Relaxed surfaces of Ba2CaPd3O6 (Fmmm)

Miller indices refer to the conventional cell with roughly a = 8.7 Å, b = 11.5 Å, c = 14.9 Å. A slab's termination, or an adsorbate's site, needn't be the most stable one. Unless it was free, the lattice is the bulk crystal's, which may come from another functional.

A (010) slab (12 Ba, 6 Ca, 36 O and 18 Pd atoms), relaxed in r2SCAN+rVV10 with the first 28 atoms held:
72
Lattice="8.6502 0 0 -4.2518 7.5331 0 0 0 32.8902" pbc="T T F"
Ba 2.199 3.767 13.363
Ba 4.325 0 13.597
Ba -2.126 3.767 13.597
Ba 0 0 13.831
O 6.143 1.464 15.096
O 2.684 1.594 15.1
O 0.069 3.121 15.1
O 4.33 4.412 15.1
O 1.714 5.939 15.1
O -1.745 6.069 15.096
Pd 2.653 0.054 16.445
Pd -1.257 2.337 16.445
Pd 1.437 2.462 16.445
Ca 4.408 2.477 16.445
Ca -0.01 5.056 16.445
Pd 2.961 5.071 16.445
Pd 5.655 5.196 16.445
Pd 1.746 7.479 16.445
O 6.143 1.464 17.794
O 2.684 1.594 17.79
O 0.069 3.121 17.79
O 4.33 4.412 17.79
O 1.714 5.939 17.79
O -1.745 6.069 17.794
Ba 0 0 19.06
Ba 4.325 0 19.293
Ba -2.126 3.767 19.293
Ba 2.199 3.767 19.527
Ba 4.325 0 8.102
Ba 2.199 3.767 8.926
O 2.248 0.689 9.363
O 4.696 2.198 9.381
O -0.269 2.345 9.374
O 4.668 5.188 9.374
O -0.298 5.335 9.381
O 2.15 6.844 9.363
Ca 6.572 1.341 10.608
Ca -2.174 6.192 10.608
Pd 0.839 1.354 10.705
Pd 4.841 3.742 10.729
Pd -0.443 3.791 10.729
Pd 3.559 6.179 10.705
Pd 3.522 1.345 10.8
Pd 0.877 6.188 10.8
O -0.429 2.215 12.039
O 4.828 5.318 12.039
O 2.123 0.556 12.074
O 4.814 2.226 12.106
O -0.415 5.307 12.106
O 2.275 6.977 12.074
O 2.123 0.556 20.816
O 4.814 2.226 20.784
O -0.415 5.307 20.784
O 2.275 6.977 20.816
O -0.429 2.215 20.851
O 4.828 5.318 20.851
Pd 3.522 1.345 22.09
Pd 0.877 6.188 22.09
Pd 0.839 1.354 22.185
Pd 4.841 3.742 22.161
Pd -0.443 3.791 22.161
Pd 3.559 6.179 22.185
Ca 6.572 1.341 22.282
Ca -2.174 6.192 22.282
O 2.248 0.689 23.527
O 4.696 2.198 23.509
O -0.269 2.345 23.516
O 4.668 5.188 23.516
O -0.298 5.335 23.509
O 2.15 6.844 23.527
Ba 2.199 3.767 23.965
Ba 4.325 0 24.788

A (012) slab (16 Ba, 8 Ca, 48 O and 24 Pd atoms), relaxed in r2SCAN+rVV10 with the first 40 atoms held:
96
Lattice="8.7231 0 0 -4.3616 13.624 0 0 0 28.3829" pbc="T T F"
Ca 4.362 6.121 12.052
O 2.73 7.818 12.188
O 5.993 7.818 12.188
Pd -1.384 6.282 12.298
Pd 1.384 6.282 12.298
O 0 4.803 12.503
Ba 4.362 10.101 12.501
Ba 2.181 3.094 12.63
Ba 6.542 3.094 12.63
O 0 1.384 12.756
Ba 0 9.71 12.758
Pd -2.977 13.529 12.961
Pd 2.977 13.529 12.961
O -1.632 11.994 13.072
O 1.632 11.994 13.072
Ca 4.362 0.066 13.207
O 2.73 5.569 13.662
O 5.993 5.569 13.662
O 4.362 2.296 14.147
Pd 2.85 7.524 14.191
Pd 5.873 7.524 14.191
O 4.362 12.751 14.236
O -2.73 9.478 14.721
O 2.73 9.478 14.721
Ca 0 1.357 15.176
O 1.632 3.054 15.311
O 7.092 3.054 15.311
Pd 2.977 1.518 15.422
Pd 5.746 1.518 15.422
O 4.362 0.039 15.627
Ba 0 5.337 15.625
Ba -2.181 11.954 15.753
Ba 2.181 11.954 15.753
Ba 4.362 4.946 15.881
O 0 10.244 15.88
Pd -1.384 8.765 16.084
Pd 1.384 8.765 16.084
O 2.73 7.229 16.195
O 5.993 7.229 16.195
Ca 4.362 8.926 16.331
O 4.362 12.199 8.246
O -1.734 5.63 8.745
O 1.734 5.63 8.745
Ca 0 11.245 8.798
O -1.601 12.781 9.102
O 1.601 12.781 9.102
Pd -2.966 11.249 9.187
Pd 2.966 11.249 9.187
O 4.362 9.781 9.495
Ba -2.337 7.915 9.572
Ba 2.337 7.915 9.572
Ba 4.362 1.495 9.663
Ba 0 1.062 9.847
Pd 2.992 4.627 9.782
Pd 5.731 4.627 9.782
Ca 0 4.738 9.845
O 4.362 6.191 9.774
O 1.708 3.066 9.948
O 7.015 3.066 9.948
O -1.488 10.398 10.368
O 1.488 10.398 10.368
O 4.362 3.776 11.099
O 0 7.09 11.053
Pd -1.459 12.329 11.053
Pd 1.459 12.329 11.053
O 2.739 0.634 11.646
O 5.984 0.634 11.646
O 1.621 0.787 16.745
O 7.102 0.787 16.745
Pd 1.479 2.724 17.329
Pd 7.244 2.724 17.329
O 0 7.973 17.354
O 4.362 11.216 17.39
O 1.503 4.664 18.021
O 7.22 4.664 18.021
Ca 0 10.329 18.33
O -1.685 11.975 18.428
O 1.685 11.975 18.428
Ba 4.362 0.43 18.556
Pd -2.949 10.409 18.639
Pd 2.949 10.409 18.639
O 4.362 8.861 18.664
Ba 4.362 13.614 18.713
Ba 2.348 7.078 18.778
Ba 6.375 7.078 18.778
O 4.362 5.312 18.936
Pd 2.97 3.813 19.239
Pd 5.754 3.813 19.239
O 1.618 2.265 19.287
O 7.105 2.265 19.287
Ca 0 3.796 19.564
O -1.627 9.425 19.749
O 1.627 9.425 19.749
O 4.362 2.837 20.174
Pd -1.275 10.688 21.152
Pd 1.275 10.688 21.152

A (155) slab (24 Ba, 12 Ca, 72 O and 36 Pd atoms), relaxed in r2SCAN+rVV10:
144
Lattice="9.3944 0 0 -3.4545 22.2733 0 0 0 27.6956" pbc="T T F"
O 5.434 2.116 8.076
Ba 7.996 0.493 8.27
Pd 4.131 3.661 8.513
Ca 3.67 0.639 8.667
O 7.88 7.787 8.722
O 1.978 21.303 8.706
O 1.306 0.606 8.785
Pd 5.821 7.954 8.885
Ba 1.556 7.188 8.992
O 2.901 5.048 9.072
O 3.927 8.14 9.149
Pd 7 12.856 9.341
Pd 0.717 20.005 9.594
O 2.031 15.805 9.807
O 7.956 2.439 9.883
Ba 1.234 3.044 9.857
Ca -1.418 9.756 9.875
O 6.219 11.237 9.936
Ba 4.174 14.27 9.908
Pd 5.917 2.346 10.006
O 3.911 2.518 10.109
O 0.978 9.723 10.11
Pd 0.697 17.326 10.11
O -0.281 5.328 10.181
O -1.953 14.488 10.241
O 2.123 12.63 10.388
Ca 0.378 14.283 10.394
O -0.543 18.781 10.42
Pd 7.752 6.799 10.453
O 4.478 21.596 10.523
Pd 2.411 21.766 10.591
Ba -2.174 21.134 10.709
O 0.407 21.829 10.733
O 6.341 8.236 10.759
Ba 4.016 9.912 10.962
Pd 7.74 4.102 11.055
Pd 0.677 11.417 11.171
Ba 4.335 5.632 11.388
O 2.072 7.277 11.557
O 4.481 16.208 11.63
Ba -2.19 16.828 11.605
Pd 0.652 8.726 11.828
O 0.399 16.115 11.837
Pd 2.421 16.128 11.757
Ca 7.953 1.228 11.897
O 6.321 2.902 11.939
O 1.001 1.256 12.009
O 5.646 19.082 11.953
O -0.699 10.227 12.108
O 7.449 5.747 12.203
O 4.479 13.045 12.231
O 2.112 4.05 12.279
Pd 2.437 13.139 12.323
Pd 4.271 20.555 12.262
Ca 0.457 5.776 12.367
O 0.415 13.061 12.386
Ba 7.192 12.471 12.508
O 2.814 21.959 12.6
Ba 4.015 1.506 12.718
Pd 4.274 17.852 12.828
Pd 0.684 2.898 13.153
O 4.491 7.707 13.32
Ba 1.033 19.443 13.334
Ba 7.199 8.231 13.385
O -1.283 21.079 13.382
Pd 2.467 7.617 13.513
O 0.456 7.769 13.647
O 5.621 10.55 13.597
Ca 4.467 14.967 13.607
Pd 0.712 0.198 13.707
O 6.942 14.996 13.711
O 2.813 16.691 13.684
O 4.515 4.457 14.049
Pd 4.258 12.028 13.988
O -1.297 17.808 14.012
O 3.968 19.503 13.985
O 8.744 1.676 14.099
Ca -2.951 19.532 14.089
Pd 2.504 4.609 14.183
Ba 7.166 3.995 14.311
O 2.799 13.42 14.314
O 0.48 4.519 14.376
Ba 0.484 15.056 14.362
Pd 4.287 9.328 14.542
Pd 6.637 16.647 14.867
Ba 0.956 10.72 14.978
O -1.297 12.541 15.096
Ba 3.718 22.028 15.187
Ca 4.514 6.45 15.329
O 1.101 21.439 15.31
O 2.859 8.176 15.417
Pd 6.64 13.944 15.434
Pd -0.92 21.36 15.373
O 6.916 6.479 15.492
O -2.963 21.454 15.464
O 5.67 1.999 15.587
O 3.97 10.97 15.686
O 5.264 15.417 15.742
O -1.351 9.324 15.757
Ca 6.412 10.998 15.799
Pd 4.319 3.5 15.868
Pd -0.905 18.371 15.938
O 1.117 18.384 15.859
O 2.899 4.949 16.139
Ba 3.706 17.671 16.09
O 6.429 18.291 16.066
Ba 0.635 6.594 16.308
Pd 4.294 0.809 16.525
Pd 6.625 8.124 16.641
Ba 0.955 2.313 16.734
O 8.025 3.99 16.937
O 1.11 12.67 16.962
Ba 3.691 13.365 16.987
Pd -0.895 12.733 17.104
Pd 6.613 5.427 17.242
O 6.433 12.904 17.172
O 2.06 15.718 17.276
Ca 1.139 20.217 17.301
O -0.606 21.869 17.307
O 5.252 6.898 17.514
O 3.469 20.011 17.455
O 3.993 2.503 17.585
O 1.06 9.708 17.587
Pd 0.819 17.173 17.586
Pd -0.946 9.88 17.689
O 8.146 0.989 17.76
Ca 6.388 2.47 17.821
Ba 3.737 9.181 17.839
O 6.409 9.787 17.812
Ba -2.658 20.229 17.787
O -0.514 18.694 17.889
Pd 0.799 14.494 18.101
Pd 3.91 21.643 18.354
O 1.044 4.086 18.546
O 2.07 7.178 18.623
Ba 3.414 5.038 18.704
Pd 8.545 4.272 18.811
O 3.665 11.62 18.91
O 6.486 4.439 18.974
Ca 1.301 11.587 19.029
O -0.462 13.196 18.99
Pd 0.84 8.564 19.183
Ba 6.37 11.733 19.426
O -0.463 10.109 19.62

A (155) slab (24 Ba, 12 Ca, 72 O and 36 Pd atoms), relaxed in r2SCAN+rVV10:
144
Lattice="9.3944 0 0 -3.4545 22.2733 0 0 0 27.6956" pbc="T T F"
O 5.431 2.121 8.076
Ba 7.992 0.485 8.271
Pd 4.129 3.659 8.513
Ca 3.678 0.626 8.668
O 7.877 7.788 8.723
O 1.996 21.298 8.706
O 1.315 0.603 8.789
Pd 5.82 7.948 8.885
Ba 1.555 7.19 8.991
O 2.901 5.045 9.073
O 3.929 8.135 9.143
Pd 6.998 12.859 9.36
Pd 0.725 20.007 9.605
O 2.029 15.807 9.804
O 7.957 2.442 9.88
Ba 1.238 3.034 9.859
Ca -1.427 9.764 9.874
O 6.205 11.227 9.927
Ba 4.175 14.271 9.903
Pd 5.918 2.353 10.005
O 3.911 2.512 10.11
O 0.972 9.721 10.11
Pd 0.701 17.334 10.118
O -0.279 5.327 10.178
O -1.945 14.501 10.248
O 2.121 12.63 10.391
Ca 0.376 14.289 10.399
Pd 7.751 6.796 10.452
O -0.517 18.8 10.501
O 4.49 21.601 10.528
Pd 2.427 21.772 10.595
Ba -2.171 21.127 10.711
O 0.42 21.814 10.735
O 6.339 8.23 10.76
Ba 4.028 9.928 10.957
Pd 7.744 4.103 11.054
Pd 0.678 11.416 11.174
Ba 4.336 5.628 11.389
O 2.072 7.275 11.555
O 4.486 16.208 11.627
Ba -2.184 16.827 11.605
Pd 0.652 8.725 11.827
O 0.407 16.123 11.848
Pd 2.426 16.127 11.756
Ca 7.958 1.232 11.899
O 6.324 2.906 11.937
O 1.005 1.259 12.012
O 5.646 19.084 11.953
O -0.698 10.225 12.11
O 7.452 5.745 12.203
O 4.479 13.043 12.231
O 2.114 4.054 12.281
Pd 2.437 13.139 12.324
Pd 4.275 20.558 12.265
Ca 0.458 5.775 12.365
O 0.418 13.056 12.392
Ba 7.195 12.481 12.507
O 2.824 21.972 12.604
Ba 4.029 1.482 12.73
Pd 4.275 17.852 12.825
Pd 0.689 2.9 13.156
O 4.49 7.704 13.32
Ba 1.007 19.418 13.31
Ba 7.198 8.231 13.383
O -1.285 21.081 13.38
Pd 2.466 7.614 13.511
O 0.455 7.767 13.645
O 5.617 10.546 13.593
Ca 4.47 14.968 13.605
Pd 0.713 0.199 13.709
O 6.942 14.997 13.714
O 2.818 16.688 13.682
Pd 4.258 12.026 13.987
O -1.301 17.811 14.014
O 3.969 19.502 13.982
O 8.748 1.68 14.103
O 4.516 4.459 14.051
Ca -2.954 19.531 14.091
Pd 2.505 4.612 14.184
Ba 7.167 3.995 14.313
O 2.801 13.418 14.315
O 0.481 4.522 14.376
Ba 0.509 15.081 14.386
Pd 4.282 9.325 14.54
Pd 6.635 16.647 14.871
Ba 0.942 10.744 14.965
O -1.308 12.527 15.091
Ba 3.716 22.018 15.188
Ca 4.512 6.451 15.331
O 1.099 21.443 15.304
O 2.857 8.172 15.415
Pd 6.636 13.941 15.431
Pd -0.92 21.361 15.372
O 6.913 6.48 15.493
O -2.963 21.456 15.465
O 5.669 2.001 15.585
O 3.966 10.967 15.683
O 5.264 15.415 15.743
O -1.353 9.32 15.758
Ca 6.407 10.994 15.797
O 1.11 18.376 15.847
Pd 4.319 3.501 15.869
Pd -0.91 18.372 15.94
O 2.899 4.95 16.14
Ba 3.701 17.672 16.091
O 6.425 18.291 16.069
Ba 0.635 6.598 16.307
Pd 4.293 0.81 16.522
Pd 6.621 8.123 16.642
Ba 0.943 2.298 16.739
O 8.026 3.995 16.936
O 1.096 12.685 16.961
Ba 3.687 13.372 16.984
Pd -0.911 12.727 17.101
Pd 6.614 5.43 17.244
O 6.421 12.898 17.167
O 2.034 15.699 17.195
Ca 1.141 20.21 17.297
O -0.605 21.87 17.305
O 3.461 19.998 17.448
O 5.25 6.898 17.517
O 3.999 2.504 17.586
O 1.06 9.714 17.585
Pd 0.815 17.165 17.578
Pd -0.947 9.873 17.691
O 8.161 0.999 17.768
Ca 6.398 2.461 17.821
Ba 3.733 9.192 17.837
O 6.408 9.784 17.816
Ba -2.659 20.228 17.793
O -0.512 18.692 17.892
Pd 0.792 14.493 18.091
Pd 3.912 21.64 18.335
O 1.042 4.091 18.552
O 2.069 7.181 18.623
Ba 3.416 5.036 18.705
Pd 8.546 4.278 18.811
O 3.655 11.623 18.907
O 6.488 4.438 18.972
Ca 1.293 11.6 19.028
O -0.48 13.201 18.99
Pd 0.842 8.567 19.182
Ba 6.374 11.741 19.425
O -0.46 10.105 19.62

A (012) slab (16 Ba, 8 Ca, 48 O and 24 Pd atoms), relaxed in r2SCAN+rVV10:
96
Lattice="8.7231 0 0 -4.3616 13.624 0 0 0 28.3829" pbc="T T F"
Pd 1.597 3.632 7.68
O 4.342 12.263 8.172
O 1.728 5.482 8.48
O -1.74 5.703 8.697
Ca -0.015 11.324 8.764
Pd -2.988 11.287 9.111
Pd 2.947 11.271 9.087
O -1.635 12.839 9.093
O 1.619 12.853 9.092
O 4.332 9.787 9.325
Ba -2.383 7.961 9.525
Ba 2.363 7.96 9.534
Ba 4.334 1.496 9.692
O 1.714 3.04 9.66
Ba -0.25 0.927 9.827
Pd 2.988 4.682 9.796
Pd 5.756 4.673 9.796
Ca -0.084 4.81 9.834
O 4.331 6.218 9.79
O 7.021 3.084 9.94
O -1.507 10.437 10.3
O 1.475 10.404 10.278
O 0.034 7.172 10.942
Pd 1.48 12.329 11.034
Pd -1.489 12.356 11.038
O 4.321 3.824 11.091
O 6.002 0.625 11.67
O 2.744 0.658 11.69
Ca 4.388 6.128 12.072
Pd -1.343 6.35 12.213
Pd 1.4 6.326 12.188
O 2.736 7.893 12.173
O 6.04 7.912 12.2
O 0.019 4.843 12.281
Ba -0.014 9.659 12.531
Ba 2.133 3.152 12.614
Ba 6.573 3.167 12.592
Ba 4.357 10.174 12.609
O -0.009 1.357 12.771
O 1.642 11.93 13.038
Pd -2.971 13.503 12.989
Pd 2.976 13.48 12.988
O -1.634 11.957 13.053
Ca 4.371 0.037 13.246
O 2.717 5.579 13.592
O 6.055 5.604 13.607
O 4.354 2.359 14.149
Pd 2.804 7.516 14.185
Pd 5.919 7.532 14.198
O 4.369 12.688 14.234
O 2.668 9.444 14.776
O -2.717 9.468 14.791
Ca -0.01 1.386 15.137
O 1.634 3.09 15.33
O 7.081 3.117 15.345
Pd 2.971 1.544 15.394
Pd 5.747 1.567 15.395
O 4.37 0.066 15.612
Ba 4.366 4.874 15.774
Ba -2.133 11.895 15.769
Ba 2.15 11.88 15.791
Ba 0.014 5.388 15.852
O -0.019 10.204 16.102
O 2.683 7.135 16.183
O 5.987 7.154 16.21
Pd -1.4 8.721 16.194
Pd 1.343 8.697 16.17
Ca 4.335 8.919 16.311
O 1.618 0.765 16.693
O 7.082 0.798 16.713
Pd 1.489 2.691 17.345
Pd 7.243 2.718 17.349
O 4.402 11.223 17.292
O -0.034 7.875 17.441
O -1.475 4.643 18.105
O 1.507 4.61 18.082
O 1.702 11.963 18.443
Ca 0.084 10.237 18.549
Ba 4.612 0.496 18.556
O 4.392 8.829 18.593
Pd -2.988 10.365 18.587
Pd 2.968 10.374 18.587
O -1.714 12.007 18.722
Ba -4.334 13.551 18.69
Ba 6.36 7.087 18.849
Ba 2.383 7.086 18.858
O 4.391 5.26 19.058
O 1.635 2.209 19.289
O 7.104 2.194 19.291
Pd 2.988 3.76 19.272
Pd 5.776 3.776 19.296
Ca 0.015 3.723 19.619
O 1.74 9.344 19.686
O -1.728 9.565 19.902
O 4.381 2.784 20.211
Pd -1.597 11.415 20.703

A (133) slab (16 Ba, 8 Ca, 48 O and 24 Pd atoms), relaxed in r2SCAN+rVV10:
96
Lattice="9.3944 0 0 -3.4545 13.8466 0 0 0 26.5687" pbc="T T F"
O 1.961 2.52 8.005
Pd 1.061 7.596 7.984
O 5.465 10.621 8.029
Pd -0.102 2.682 8.16
Ba 5.014 1.956 8.347
Ba -1.78 9.049 8.337
Pd 4.1 12.19 8.262
O 7.399 2.855 8.45
O 1.539 9.333 8.636
O 2.882 13.641 8.667
O 0.257 6.063 8.775
Ca 3.847 9.179 8.826
Ca 2.036 4.62 8.901
O 4.435 4.612 9.149
O 5.577 7.528 9.051
O 3.207 0.25 9.747
Ba 1.237 11.827 9.679
Pd 1.841 1.745 9.843
O -1.435 11.189 9.786
Pd 5.922 11.152 9.928
O 0.424 3.2 9.98
Ba 7.488 4.889 9.986
Pd 4.133 6.431 9.983
O 3.907 11.254 10.001
O -1.459 8.141 10.833
Pd -1.63 12.989 10.761
Ba 7.792 0.723 10.867
O 5.528 2.365 10.887
Pd 5.894 8.275 10.907
Pd 4.108 3.837 10.975
O 3.875 8.232 10.967
O 2.761 5.363 11.067
Ba 1.267 7.631 11.156
O 1.531 0.913 11.704
O 6.325 11.919 11.768
Ca 3.92 0.969 11.87
Ca -1.442 10.23 11.917
O 0.999 10.254 12.018
O 2.115 13.08 11.957
O -0.321 5.867 12.518
O 7.94 3.031 12.572
Ba 1.262 3.533 12.576
Pd -1.678 7.381 12.713
Ba 4.035 10.562 12.715
Pd 5.918 2.948 12.785
O 6.264 8.819 12.846
O 3.907 3.104 12.897
Pd 0.69 12.032 12.962
Pd 7.735 4.778 13.607
O 2.161 7.991 13.722
O 4.518 13.707 13.671
Pd 5.962 0.016 13.783
Ba 4.391 6.248 13.853
Pd 0.708 9.43 13.855
Ba -2.231 13.277 13.993
O 0.485 13.779 13.996
O -0.648 10.943 14.051
O 6.311 3.731 14.612
O 7.426 6.556 14.55
Ca 7.96 1.995 14.699
Ca 0.473 6.581 14.652
O 2.1 4.891 14.801
O 0.954 2.051 14.865
Ba -2.236 9.179 15.412
O 5.664 11.447 15.502
O 4.551 8.578 15.602
Pd 4.318 12.974 15.594
O 6.352 0.599 15.682
Ba 4.088 2.241 15.702
Pd 2.531 8.535 15.662
O 0.49 8.669 15.736
Pd 0.661 3.821 15.808
O 4.519 5.557 16.567
Pd 2.504 5.659 16.64
Pd 4.292 10.38 16.585
Ba 0.938 11.922 16.583
O -1.393 13.611 16.589
Pd 0.645 1.219 16.726
O 8.673 2.714 16.821
O 0.466 5.621 16.783
Ba 7.189 4.984 16.89
O 3.99 12.198 17.42
O 2.849 9.282 17.517
Ca 4.578 7.631 17.742
Ca -3.005 12.19 17.667
O -1.226 10.747 17.794
O 5.544 3.17 17.901
O 6.886 7.478 17.932
O 4.481 0.109 18.119
Ba 6.866 1.008 18.222
Ba 0.811 7.761 18.232
Pd 4.326 4.62 18.306
Pd 2.587 0.282 18.409
O 2.961 6.189 18.539
O 0.524 0.444 18.564
Pd -2.03 9.215 18.585

A (153) slab (24 Ba, 12 Ca, 72 O and 36 Pd atoms), relaxed in r2SCAN+rVV10 with the first 82 atoms held:
144
Lattice="12.8198 0 0 -4.5505 14.3633 0 0 0 31.3338" pbc="T T F"
Pd -3.737 13.086 12.231
Pd -2.175 8.546 12.294
Pd -0.44 3.83 12.415
O 1.444 7.617 12.443
O 3.394 1.686 12.479
O 9.083 7.373 12.842
O 7.133 13.305 12.807
Pd -1.853 11.161 12.871
Pd -0.118 6.444 12.992
Pd 1.444 1.904 13.055
Ba 6.747 5.979 13.147
O 1.064 13.78 13.233
O 2.114 10.903 13.298
Ba 4.368 13.127 13.354
O -1.516 5.104 13.596
O 4.113 6.698 13.632
Ca -1.252 13.99 13.623
O -0.47 2.226 13.669
O 5.159 3.82 13.705
Ca 0.344 9.298 13.678
Ba 7.544 10.16 13.948
O -3.022 12.384 14.004
O -1.972 9.508 14.069
Ba 9.715 2.946 14.155
Pd 2.198 7.02 14.247
Pd 3.761 2.48 14.31
Pd 0.945 12.127 14.431
O 7.379 1.551 14.459
O 4.779 9.983 14.495
O 0.249 7.239 14.823
O 2.199 1.307 14.858
Pd 4.082 5.095 14.887
Pd 5.817 0.378 15.008
Pd 2.829 10.201 15.071
O 6.999 7.714 15.249
Ba 8.132 14.276 15.163
O 8.05 4.837 15.314
Ba 10.304 7.061 15.37
O 10.048 0.632 15.648
Ca 4.684 7.924 15.639
O -0.131 13.401 15.612
Ca 6.28 3.232 15.694
O 0.915 10.523 15.685
O 6.544 12.117 15.721
Ba 0.66 4.094 15.964
O 2.914 6.318 16.02
O 3.964 3.442 16.085
Ba -1.72 11.243 16.171
Pd 8.134 0.954 16.263
Pd 5.146 10.777 16.326
Pd 6.881 6.061 16.447
O 10.714 3.917 16.511
O 8.764 9.848 16.475
O 6.184 1.172 16.839
O 3.584 9.604 16.874
Pd 5.467 13.392 16.903
Pd 7.202 8.675 17.024
Pd 8.765 4.135 17.087
Ba 1.248 8.21 17.179
O 0.115 1.647 17.265
O -3.385 13.134 17.33
Ba 3.419 0.995 17.386
O 5.804 7.335 17.628
Ca 10.619 1.858 17.655
O 6.851 4.457 17.701
O -0.34 6.051 17.737
O -1.386 8.929 17.664
Ca 7.665 11.529 17.71
O 8.849 0.252 18.036
Ba 2.045 12.391 17.98
O 5.349 11.739 18.101
Ba 4.216 5.177 18.187
Pd 11.081 4.711 18.342
Pd 9.519 9.251 18.279
O 1.88 3.782 18.491
O -0.72 12.214 18.527
Pd 8.266 14.358 18.463
O 9.519 3.538 18.89
Pd -1.417 7.326 18.919
O 7.569 9.47 18.855
Pd 0.318 2.609 19.04
Pd -2.67 12.433 19.102
Ba 6.627 13.82 8.24
O 4.074 13.652 8.532
O 6.302 11.544 9.23
Pd 2.131 14.11 9.16
Ca 3.929 11.561 9.626
O 10.488 1.46 9.677
O 4.966 0.263 9.897
Ba 0.34 8.117 10.215
O 2.277 10.054 10.153
Pd 9.073 0.181 10.304
Ba 2.534 0.703 10.284
Pd 6.38 9.893 10.441
O 8.279 13.698 10.415
O 10.251 7.758 10.494
Pd 9.445 2.828 10.818
O 2.95 13.425 10.837
Pd 8.314 8.076 11.031
Pd 6.677 12.497 10.991
Ba 0.746 11.994 11.114
O -0.382 5.504 11.249
O 0.684 2.521 11.322
Ca 11.749 1.037 11.606
Ca 10.166 5.707 11.601
O 5.179 11.277 11.588
O 6.496 8.396 11.688
O -0.752 9.883 11.715
O -1.807 12.822 11.673
O 8.433 4.145 11.87
O 9.359 1.232 12.024
Ba 6.199 1.722 12.014
Ba 3.752 9.019 12.101
Ba 7.211 2.136 19.232
Ba 4.764 9.434 19.32
O 1.604 9.924 19.309
O 2.53 7.01 19.464
O 11.715 1.272 19.618
O 4.467 2.759 19.646
Ca 0.797 5.448 19.733
Ca -0.786 10.118 19.728
O 8.22 12.696 19.661
O 1.234 14.241 19.746
O -2.541 8.634 20.012
O -1.475 5.651 20.084
Ba 5.667 13.525 20.22
Pd 2.649 3.08 20.303
Pd -0.264 13.021 20.343
Pd 1.519 8.327 20.515
O 3.463 12.093 20.497
O 0.712 3.398 20.84
Pd 4.583 1.262 20.892
O -1.866 11.821 20.919
Pd 1.89 10.974 21.03
Ba 10.623 3.039 21.118
Ba 8.43 10.453 21.05
O 8.687 1.101 21.181
O 5.997 10.892 21.436
O 0.475 9.696 21.656
Ca 2.483 13.958 21.708
O 0.11 13.974 22.104
Pd 4.282 11.408 22.174
O 2.338 11.867 22.801
Ba -0.214 11.699 23.094

A (155) slab (24 Ba, 12 Ca, 72 O and 36 Pd atoms), relaxed in r2SCAN+rVV10:
144
Lattice="9.3944 0 0 -3.4545 22.2733 0 0 0 26.1472" pbc="T T F"
O -1.585 21.094 8.058
O 4.381 7.747 8.21
Ba 7.244 8.382 8.279
Ba 1.548 18.794 8.258
Pd 0.609 0.269 8.354
Pd 2.285 7.75 8.357
O 6.788 15.032 8.419
Ca 4.283 15.185 8.38
O 8.565 1.632 8.568
O 0.38 8.101 8.602
O 5.664 10.457 8.577
O 2.554 16.496 8.6
Pd 0.714 2.844 8.673
O 0.444 4.796 8.747
Pd 2.421 4.779 8.728
O 4.429 4.516 8.79
Pd 4.341 12.015 8.84
O -1.338 17.839 8.782
Ca 6.236 19.458 8.779
O 3.962 19.567 8.859
Ba 7.09 3.819 9.042
O 3.008 13.451 9.035
Pd 4.25 9.322 9.423
Ba 0.796 15.008 9.573
Pd 6.625 16.642 9.564
O -1.242 12.566 9.878
O 1.003 21.366 9.924
Ba 3.656 21.873 9.863
Ba 1.041 10.636 10.034
Pd -1.035 21.332 9.984
Ca 4.46 6.46 10.058
Pd 6.61 13.944 10.067
O -3.042 21.521 10.071
O 5.598 2.039 10.237
O 6.893 6.499 10.179
O 2.739 8.189 10.24
Pd 4.171 3.466 10.495
O 5.241 15.422 10.484
O 3.97 11.005 10.568
Ca 6.477 11.058 10.635
O 2.717 4.886 10.697
O -1.348 9.311 10.663
O 1.055 18.213 10.683
Pd -0.982 18.353 10.685
Ba 0.399 6.574 10.848
Ba 3.779 17.728 10.797
O 6.407 18.317 10.823
Pd 4.244 0.756 11.095
Pd 6.588 8.126 11.436
O 8.021 4.006 11.552
O 1.097 12.885 11.732
Ba 3.779 13.495 11.72
Ba 1.031 1.98 11.778
Pd -0.94 12.849 11.838
Pd 6.581 5.408 11.892
O 6.428 12.984 11.915
Ca 0.994 20.164 11.928
O -0.673 21.868 11.933
O 2.176 15.719 12.032
O 3.475 20.205 12.035
O 3.887 2.417 12.241
O 8.045 0.74 12.33
O 5.221 6.877 12.286
Ca 6.388 2.413 12.391
Pd 0.819 17.204 12.41
O 1.06 9.678 12.507
Pd -0.981 9.796 12.61
Ba 3.765 9.17 12.706
O 6.394 9.729 12.686
O -0.648 18.61 12.705
Ba -2.907 20.182 12.836
Pd 0.855 14.497 12.986
Pd 3.147 21.844 13.161
Ba -2.486 16.16 13.311
Ba 3.691 4.899 13.441
O 4.65 17.731 13.442
O 1.062 4.34 13.461
Pd 8.437 4.272 13.538
O 6.396 4.39 13.641
Pd 3.183 19.138 13.737
Ca 1.068 11.655 13.756
O -0.589 13.329 13.817
O 2.235 7.191 13.862
O 3.569 11.651 13.906
O 0.527 16.137 14.112
O 1.825 20.623 14.115
O 1.028 1.084 14.232
O 4.675 14.474 14.215
Ca 3.008 16.177 14.219
Pd 8.397 1.219 14.309
Pd 0.876 8.66 14.255
Ba 3.678 0.573 14.427
O 6.36 1.183 14.415
Ba 6.426 12.088 14.369
O -0.565 10.063 14.595
Pd 0.868 5.942 14.711
Pd 3.212 13.312 15.052
Ba 7.058 7.494 15.299
O -2.405 18.024 15.324
Ba 0.223 18.614 15.35
Ca 0.98 3.011 15.512
O -0.59 4.757 15.485
O 4.739 9.182 15.451
Pd 4.984 17.989 15.462
O 2.947 18.129 15.464
O 3.486 3.064 15.579
Pd 3.286 10.602 15.652
O -1.239 20.92 15.663
O 4.717 5.879 15.907
O 1.859 12.029 15.91
O 0.563 7.569 15.968
Pd 0.846 0.124 16.08
Ba 6.416 3.433 16.113
Ca 2.996 7.609 16.089
O 7.044 14.82 16.076
O 2.998 14.975 16.223
Pd 5.036 15.01 16.163
O 8.699 1.503 16.269
Ba 0.346 14.468 16.284
Pd -2.623 19.699 16.583
Ba 3.206 21.334 16.574
Pd 3.206 4.746 16.724
O 4.448 0.617 17.112
Ba 0.366 10.249 17.105
Pd 3.115 2.054 17.307
O 0.04 16.774 17.288
Pd 5.035 9.29 17.419
O 7.012 9.272 17.4
O 3.027 9.552 17.358
Ca -2.234 16.884 17.369
O 5.34 18.502 17.365
O 7.076 5.967 17.545
Pd 6.742 11.224 17.474
O 1.448 19.846 17.547
O 1.792 3.611 17.57
O -1.108 12.436 17.579
O -2.786 21.309 17.728
Pd 5.171 6.319 17.791
Pd 6.847 13.8 17.794
Ca -0.281 21.156 17.767
Ba 0.212 5.686 17.868
O 3.075 6.322 17.937
Ba 2.454 17.547 17.89
O 5.587 15.248 18.089
